Relaxed structures: CaHfO3/SrSnO3 on GdScO3(001)

Each layer is strained to the substrate's lattice, and an alloy is one ordered cell. In a superlattice, the layers' middles were held while the interfaces relaxed.

A superlattice of the two layers (Ca11Hf11O72Sn13Sr13), relaxed in r2SCAN:
120
Lattice="5.601 0 0 0 5.601 0 0 -0.0554 48.9929" pbc="T T T"
Sn 2.772 2.781 0.012
Hf 0.034 5.58 0.006
O 3.904 1.112 0.301
O 4.471 3.902 0.307
O 0.511 0.18 2.005
Ca 5.568 2.552 1.956
O 2.276 2.981 2.008
Ca 2.82 5.348 1.951
O 3.882 1.073 3.567
O 4.52 3.873 3.575
Hf 2.814 2.789 4.008
Hf 5.584 5.592 4.011
O 1.111 1.673 4.431
O 1.688 4.474 4.425
Ca 2.734 0.248 5.995
O 3.375 2.587 6.005
Ca 0.063 3.049 5.995
O 5.024 5.388 6.008
O 1.109 1.689 7.572
O 1.691 4.489 7.572
Hf 0 0 8.007
Hf 2.8 2.8 8.007
O 3.91 1.112 8.443
O 4.492 3.912 8.443
O 0.57 0.206 10.009
Ca 5.544 2.546 10.009
O 2.23 3.006 10.009
Ca 2.858 5.347 10.009
O 3.91 1.112 11.576
O 4.492 3.912 11.576
Hf 0 0 12.011
Hf 2.8 2.8 12.011
O 1.109 1.689 12.446
O 1.691 4.489 12.446
Ca 2.743 0.254 14.013
O 3.371 2.595 14.013
Ca 0.057 3.055 14.013
O 5.031 5.395 14.013
O 1.111 1.692 15.568
O 1.686 4.495 15.59
Hf 5.595 0.015 16.014
Hf 2.801 2.806 16.013
O 3.902 1.115 16.455
O 4.49 3.921 16.462
O 0.552 0.246 18.017
Ca 5.537 2.58 18.047
O 2.24 2.987 18.014
Ca 2.846 5.358 18.046
O 3.898 1.131 19.648
O 4.478 3.946 19.633
Hf 0.019 0.023 20.009
Hf 2.768 2.816 20.014
O 1.726 4.552 20.286
O 1.05 1.77 20.453
Sr 2.772 0.189 22.103
O 3.251 2.772 22.066
Ca 5.594 3.027 22.135
O 5.269 5.418 22.069
O 1.117 1.707 23.792
O 1.674 4.481 23.929
Sn 5.588 0.023 24.102
Sn 2.828 2.821 24.099
O 3.912 1.123 24.323
O 4.499 3.928 24.354
O 0.237 0.064 26.169
Sr 0.025 2.762 26.191
O 2.577 2.776 26.169
Sr 2.79 5.562 26.191
O 3.928 4.462 28.133
Sn 0.02 -0.019 28.243
O 4.497 1.669 28.167
Sn 2.795 2.774 28.242
O 1.097 3.872 28.331
O 1.722 1.066 28.367
O 5.499 -0.023 30.318
O 2.905 2.806 30.318
Sr 5.582 2.766 30.321
Sr 2.836 5.555 30.325
Sn 0 -0.021 32.394
O 3.887 1.065 32.428
O 1.087 1.692 32.36
Sn 2.8 2.779 32.394
O 4.514 3.866 32.428
O 1.714 4.493 32.36
O 0.056 -0.026 34.469
Sr 2.79 -0.026 34.469
Sr 0.011 2.775 34.469
O 2.745 2.775 34.469
Sn 0 -0.03 36.544
O 4.514 1.684 36.51
Sn 2.8 2.771 36.544
O 3.887 4.484 36.51
O 1.714 1.057 36.578
O 1.087 3.857 36.578
Sr 2.811 -0.034 38.619
O 5.545 -0.034 38.619
O 2.856 2.766 38.619
Sr 5.59 2.766 38.619
O 1.086 1.683 40.64
O 1.715 4.484 40.64
Sn 0.004 -0.03 40.694
O 3.894 1.062 40.746
Sn 2.797 2.771 40.695
O 4.507 3.863 40.745
O 0.129 -0.046 42.768
Sr 2.773 -0.012 42.763
Sr 0.028 2.788 42.761
O 2.671 2.758 42.769
O 4.507 1.675 44.714
O 3.892 4.475 44.721
Sn 5.588 -0.03 44.841
Sn 2.814 2.772 44.845
O 1.125 3.892 44.949
O 1.677 1.093 44.951
Sr 2.82 -0.009 46.882
O 3.06 2.718 46.92
Sr 5.587 2.779 46.872
O 5.366 5.53 46.909
O 1.09 1.652 48.726
O 1.717 4.439 48.733
